Relaxed structures from a DFT study of Hf on In's site next to Hf on In's site in InGaZnO4 (P2/m); Ga and Zn ordered in rows, on the In site with 6 O at 2.17 to 2.23 Å

They can include metastable forms, forms that only their symmetry keeps from distorting, and reference structures, such as a clean host or a free molecule. Many lattices were held, and may come from another functional. Learned potentials proposed many of the starting structures, and made any amorphous part.

A supercell with the defect (24 Ga, 2 Hf, 22 In, 96 O and 24 Zn atoms, charge +2), relaxed in r2SCAN:
168
Lattice="-6.6269 -7.6318 8.5523 -6.6422 7.5823 -8.6074 -3.3892 -9.5682 -8.6349" pbc="T T T"
O -9.909 -1.994 -15.048
Ga -8.372 -2.921 -14.535
O -13.354 -5.781 -12.834
O -6.729 -5.762 -12.799
O -9.975 -0.124 -12.828
O -9.976 -5.751 -12.71
O -11.624 -2.886 -12.692
O -8.36 -2.916 -12.692
O -8.326 2.802 -12.669
In -11.666 -4.818 -11.712
In -8.336 0.879 -11.677
In -8.366 -4.833 -11.603
In -10.027 -1.955 -11.567
In -6.675 -1.948 -11.582
O -11.693 -6.727 -10.698
O -6.704 -3.892 -10.621
O -8.358 -1.005 -10.622
O -8.368 -6.732 -10.532
O -10.029 -3.883 -10.525
Zn -5.023 -6.726 -8.793
Ga -13.351 -9.6 -8.66
Zn -11.687 -6.72 -8.713
Ga -6.73 -9.592 -8.603
Ga -8.376 -6.734 -8.585
Ga -10.035 -3.862 -8.579
Zn -6.685 -3.868 -8.64
Zn -8.357 -1.006 -8.64
Ga -5.012 -0.994 -8.564
Ga -6.673 1.844 -8.584
Ga -8.326 4.7 -8.578
O -13.407 -7.719 -8.509
O -6.731 -7.689 -8.447
O -8.418 -4.842 -8.394
O -10.067 -1.979 -8.443
O -6.712 3.731 -8.373
O -9.99 -7.661 -8.319
O -11.643 -4.792 -8.275
O -4.973 -4.816 -8.319
O -6.633 -1.915 -8.279
O -8.296 0.936 -8.259
O -13.489 -9.67 -6.617
O -6.728 -9.609 -6.497
O -15.005 -6.77 -6.502
O -8.39 -6.758 -6.475
O -3.38 -3.879 -6.48
O -11.676 -1.047 -6.469
O -9.981 -9.562 -6.37
O -11.632 -6.711 -6.378
O -10.046 -3.858 -6.436
O -6.602 -3.83 -6.361
O -5.034 -1.01 -6.436
O -6.681 1.847 -6.44
O -8.345 4.712 -6.44
O -4.926 4.843 -6.398
O -4.954 -6.696 -6.312
O -13.266 -3.821 -6.288
O -8.293 -0.98 -6.307
O -9.928 1.889 -6.292
Ga -8.352 -10.517 -6.171
Ga -10.012 -7.676 -6.185
Ga -3.33 -7.654 -6.172
Ga -11.65 -4.817 -6.164
Ga -4.985 -4.814 -6.18
Ga -6.649 -1.936 -6.168
Zn -11.704 -10.527 -6.12
Zn -5.025 -10.508 -6.056
Zn -13.332 -7.702 -6.104
Zn -6.668 -7.667 -6.116
Zn -8.331 -4.807 -6.114
Ga -8.295 0.923 -6.149
Zn -6.64 3.783 -6.052
Zn -3.338 -1.951 -6.043
Zn -10 -1.946 -5.961
Zn -4.987 0.923 -6.029
O -8.345 -10.515 -4.228
O -10.015 -7.675 -4.242
O -11.632 -4.838 -4.214
O -4.993 -4.789 -4.232
O -6.654 -1.94 -4.223
O -8.286 0.929 -4.212
O -9.984 -13.335 -4.121
O -11.681 -10.509 -4.136
O -13.286 -7.707 -4.124
O -6.664 -7.668 -4.134
O -8.317 -4.78 -4.133
O -13.181 -1.883 -4.097
O -3.33 -1.945 -4.057
O -4.966 0.94 -4.055
O -10.077 -1.872 -3.967
O -11.573 0.756 -3.995
In -8.347 -6.725 -3.174
In -4.995 -6.717 -3.188
In -6.655 -3.839 -3.153
In -11.679 -12.423 -3.113
In -8.348 -12.407 -3.071
In -10.002 -9.572 -3.116
In -6.686 -9.552 -3.078
In -11.646 -6.733 -3.084
In -13.302 -3.897 -3.13
In -9.97 -3.882 -3.09
In -8.278 -0.991 -3.121
In -4.995 -0.988 -3.052
In -9.919 1.897 -3.112
In -6.638 1.883 -3.067
In -3.356 -3.855 -3.043
In -1.713 -1.002 -3.009
In -3.355 1.888 -3
Hf -11.609 -0.982 -2.688
O -11.572 -14.433 -2.235
O -8.467 -14.422 -2.106
O -6.696 -11.474 -2.086
O -8.361 -8.598 -2.077
O -9.967 -5.794 -2.066
O -6.662 -5.757 -2.065
O -3.398 -5.787 -2.063
O -11.664 -2.97 -2.081
O -6.668 -0.044 -2.065
O -10.016 -11.467 -1.989
O -11.634 -8.629 -1.959
O -13.304 -5.789 -1.975
O -8.294 -2.911 -1.957
O -5.046 -2.922 -2.044
O -9.874 0.008 -2.004
O -5.046 -8.548 -1.928
O -1.669 -2.892 -1.92
O -3.347 -0.033 -1.907
O -11.579 -0.952 -0.393
Ga -6.647 -5.755 -0.223
Ga -8.381 -14.356 -0.139
Zn -6.69 -11.45 -0.101
Zn -8.316 -8.605 -0.096
Zn -9.947 -5.776 -0.082
Zn -3.356 -5.743 -0.09
Zn -11.63 -2.939 -0.051
Zn -4.993 -2.886 -0.066
Zn -6.652 -0.024 -0.088
Ga -9.998 -11.486 -0.04
Ga -5.045 -8.601 0.024
Ga -8.318 -2.911 -0.017
Zn -0.044 0.031 -0.045
O -8.383 -12.484 0.085
O -10.017 -9.593 0.175
O -11.669 -6.74 0.166
O -8.362 -1.022 0.188
O -1.707 -0.992 0.173
O -9.972 -15.258 0.267
O -6.641 -9.533 0.3
O -5.111 -6.68 0.294
O -6.707 -3.95 0.276
O -9.918 -3.837 0.292
O -3.288 -3.816 0.32
O -4.955 -0.95 0.319
O -8.159 -6.635 0.414
O -8.34 -2.899 2.14
O -9.9 -5.715 2.244
O -8.242 -8.586 2.307
O -4.922 -2.835 2.253
Ga -9.942 -3.826 2.445
Zn -8.319 -12.433 2.503
Ga -6.624 -9.532 2.543
Ga -8.3 -6.704 2.458
Zn -4.946 -6.722 2.534
Zn -6.627 -3.805 2.48
Ga -3.309 -3.803 2.462
O -6.68 -5.786 2.827
O -8.386 -6.744 4.438
Hf -6.651 -5.754 5.121
O -6.687 -7.492 6.429
